Relaxed structures: P63/mmc Hf(10-10) on P63/mmc LiO(10-10)

3 cells of Hf(10-10) on 2 of LiO(10-10), with [1-210] along [1-210]; the film is strained by +0.4% and −2.6% in the plane and +1.1% along its normal. The learned potential PET-MAD placed the film on the substrate, for up to three pairs of terminations. DFT then relaxed up to 6 Å on each side of the interface, with the rest of the substrate held and the rest of the film rigid, and the same atoms of each slab alone.

The interface (30 Hf, 48 Li and 48 O atoms), relaxed in r2SCAN+rVV10:
126
Lattice="3.1005 0 0 0 15.1248 0 0 0 43.2" pbc="T T F"
Li 1.56 5.667 6.627
Li 1.56 13.229 6.627
O 0.01 4.896 7.348
O 0.01 6.44 7.342
O 0.01 12.458 7.348
O 0.01 14.002 7.342
Li 1.549 0.038 8.314
Li 1.544 3.739 8.32
Li 1.549 7.6 8.314
Li 1.544 11.302 8.32
O 0.001 1.125 9.064
O 0 2.65 9.062
Li 0.003 5.669 9.132
O 0.001 8.688 9.064
O 0 10.213 9.062
Li 0.003 13.232 9.132
Li 1.551 1.89 9.961
O 1.553 4.907 10.005
O 1.552 6.433 10.002
Li 1.551 9.452 9.961
O 1.553 12.469 10.005
O 1.552 13.995 10.002
Li 0.001 0.026 10.886
Li 3.097 3.757 10.891
Li 0.001 7.589 10.886
Li 3.097 11.319 10.891
O 1.55 1.121 11.775
O 1.55 2.66 11.775
Li 1.55 5.672 11.775
O 1.55 8.683 11.775
O 1.55 10.223 11.775
Li 1.55 13.234 11.775
Li 0 1.891 12.67
O 0 4.902 12.67
O 0 6.441 12.67
Li 0 9.453 12.67
O 0 12.464 12.67
O 0 14.004 12.67
Li 1.55 0 13.565
Li 1.55 3.781 13.565
Li 1.55 7.562 13.565
Li 1.55 11.344 13.565
O 0 1.121 14.46
O 0 2.66 14.46
Li 0 5.672 14.46
O 0 8.683 14.46
O 0 10.223 14.46
Li 0 13.234 14.46
Li 1.55 1.891 15.355
O 1.55 4.902 15.355
O 1.55 6.441 15.355
Li 1.55 9.453 15.355
O 1.55 12.464 15.355
O 1.55 14.004 15.355
Li 0 0 16.25
Li 0 3.781 16.25
Li 0 7.562 16.25
Li 0 11.344 16.25
O 1.55 1.121 17.145
O 1.55 2.66 17.145
Li 1.55 5.672 17.145
O 1.55 8.683 17.145
O 1.55 10.223 17.145
Li 1.55 13.234 17.145
O 0.003 4.909 18.027
O 3.099 6.436 18.034
Li 3.097 9.436 18.026
O 3.095 12.469 18.04
O 3.089 13.999 18.038
Li 0.001 1.922 18.063
Li 1.556 3.894 18.928
Li 1.544 7.57 18.941
Li 1.525 15.071 18.902
Li 1.53 11.226 18.982
O 0.024 2.716 19.841
Li 0.002 5.79 19.836
O 3.081 8.661 19.789
O 3.08 10.183 19.822
Li 3.064 13.044 19.823
O 0.023 1.199 19.961
O 1.562 5.009 20.692
Li 1.527 9.196 20.725
O 1.496 13.945 20.654
Li 1.579 2.144 20.78
O 1.544 6.53 20.775
O 1.521 12.419 20.781
Li 3.024 14.934 21.293
Li 0.031 3.993 21.554
Li 3.055 10.75 21.759
Li 3.088 6.913 22.046
O 1.634 2.951 22.54
O 1.515 9.86 22.453
Li 1.125 13.155 22.456
Li 0.108 1.776 23.048
O 0.147 14.86 23.111
O 1.665 12.56 24.178
Hf 1.648 3.899 24.307
Hf 1.616 9.28 24.278
Hf 1.698 14.738 24.592
Hf 0.085 6.852 25.442
Hf 0.11 12.09 25.494
Hf 0.115 1.94 25.98
Hf 0.095 9.512 27.127
Hf 0.1 4.498 27.267
Hf 0.116 14.505 27.323
Hf 1.645 7.01 28.228
Hf 1.656 12.002 28.299
Hf 1.656 2.013 28.49
Hf 1.654 4.475 30.106
Hf 1.654 9.517 30.106
Hf 1.654 14.558 30.106
Hf 0.103 1.954 31.097
Hf 0.103 6.996 31.097
Hf 0.103 12.037 31.097
Hf 0.1 4.477 32.879
Hf 0.1 9.518 32.879
Hf 0.1 14.56 32.879
Hf 1.648 1.959 33.902
Hf 1.648 7.001 33.902
Hf 1.648 12.042 33.902
Hf 1.644 4.477 35.647
Hf 1.644 9.519 35.647
Hf 1.644 14.56 35.647
Hf 0.091 1.96 36.595
Hf 0.091 7.002 36.595
Hf 0.091 12.043 36.595

The slab of P63/mmc LiO(10-10) alone (48 Li and 48 O atoms), relaxed in r2SCAN+rVV10:
96
Lattice="3.1005 0 0 0 15.1248 0 0 0 30.24" pbc="T T F"
Li 1.56 5.667 6.84
Li 1.56 13.229 6.84
O 0.01 4.896 7.56
O 0.01 6.44 7.554
O 0.01 12.458 7.56
O 0.01 14.002 7.554
Li 1.549 0.038 8.526
Li 1.544 3.739 8.532
Li 1.549 7.6 8.526
Li 1.544 11.302 8.532
O 0.001 1.125 9.276
O 0 2.65 9.274
Li 0.003 5.669 9.345
O 0.001 8.688 9.276
O 0 10.213 9.274
Li 0.003 13.232 9.345
Li 1.551 1.89 10.173
O 1.553 4.907 10.217
O 1.552 6.433 10.214
Li 1.551 9.452 10.173
O 1.553 12.469 10.217
O 1.552 13.995 10.214
Li 0.001 0.026 11.099
Li 3.097 3.757 11.104
Li 0.001 7.589 11.099
Li 3.097 11.319 11.104
O 1.55 1.121 11.987
O 1.55 2.66 11.987
Li 1.55 5.672 11.987
O 1.55 8.683 11.987
O 1.55 10.223 11.987
Li 1.55 13.234 11.987
Li 0 1.891 12.882
O 0 4.902 12.882
O 0 6.441 12.882
Li 0 9.453 12.882
O 0 12.464 12.882
O 0 14.004 12.882
Li 1.55 0 13.777
Li 1.55 3.781 13.777
Li 1.55 7.562 13.777
Li 1.55 11.344 13.777
O 0 1.121 14.672
O 0 2.66 14.672
Li 0 5.672 14.672
O 0 8.683 14.672
O 0 10.223 14.672
Li 0 13.234 14.672
Li 1.55 1.891 15.567
O 1.55 4.902 15.567
O 1.55 6.441 15.567
Li 1.55 9.453 15.567
O 1.55 12.464 15.567
O 1.55 14.004 15.567
Li 0 0 16.462
Li 0 3.781 16.462
Li 0 7.562 16.462
Li 0 11.344 16.462
O 1.55 1.121 17.357
O 1.55 2.66 17.357
Li 1.55 5.672 17.357
O 1.55 8.683 17.357
O 1.55 10.223 17.357
Li 1.55 13.234 17.357
Li 0 1.891 18.241
Li 0 9.453 18.241
O 0 4.908 18.259
O 0 6.436 18.259
O 0 12.471 18.259
O 0 13.998 18.259
Li 1.549 3.8 19.145
Li 1.549 7.545 19.143
Li 1.549 11.362 19.145
Li 1.549 15.108 19.143
O 3.1 1.127 20.025
O 3.1 2.656 20.025
O 3.1 8.689 20.025
O 3.1 10.218 20.025
Li 3.099 5.673 20.07
Li 3.099 13.235 20.07
Li 1.549 1.891 20.913
Li 1.549 9.454 20.913
O 1.549 4.913 20.978
O 1.549 6.432 20.977
O 1.549 12.476 20.978
O 1.549 13.995 20.977
Li 3.099 3.829 21.712
Li 3.099 7.516 21.711
Li 3.099 11.391 21.712
Li 3.099 15.079 21.711
O 1.549 1.118 22.705
O 1.549 2.664 22.706
O 1.549 8.68 22.705
O 1.549 10.227 22.706
Li 3.099 1.891 23.424
Li 3.099 9.453 23.424

The strained slab of P63/mmc Hf(10-10) alone (30 Hf atoms), relaxed in r2SCAN+rVV10:
30
Lattice="3.1005 0 0 0 15.1248 0 0 0 25.6" pbc="T T F"
Hf 1.533 4.39 6.835
Hf 1.533 9.431 6.835
Hf 1.533 14.472 6.835
Hf 3.083 1.866 7.768
Hf 3.083 6.908 7.768
Hf 3.083 11.949 7.768
Hf 3.084 4.387 9.517
Hf 3.084 9.429 9.518
Hf 3.084 14.47 9.516
Hf 1.533 1.865 10.521
Hf 1.533 6.907 10.521
Hf 1.533 11.949 10.521
Hf 1.535 4.386 12.309
Hf 1.535 9.427 12.309
Hf 1.535 14.469 12.309
Hf 3.085 1.865 13.299
Hf 3.085 6.907 13.299
Hf 3.085 11.948 13.299
Hf 3.082 4.388 15.081
Hf 3.082 9.429 15.081
Hf 3.082 14.471 15.081
Hf 1.529 1.87 16.104
Hf 1.529 6.912 16.104
Hf 1.529 11.953 16.104
Hf 1.526 4.388 17.85
Hf 1.526 9.429 17.85
Hf 1.526 14.471 17.85
Hf 3.073 1.871 18.797
Hf 3.073 6.913 18.797
Hf 3.073 11.954 18.797
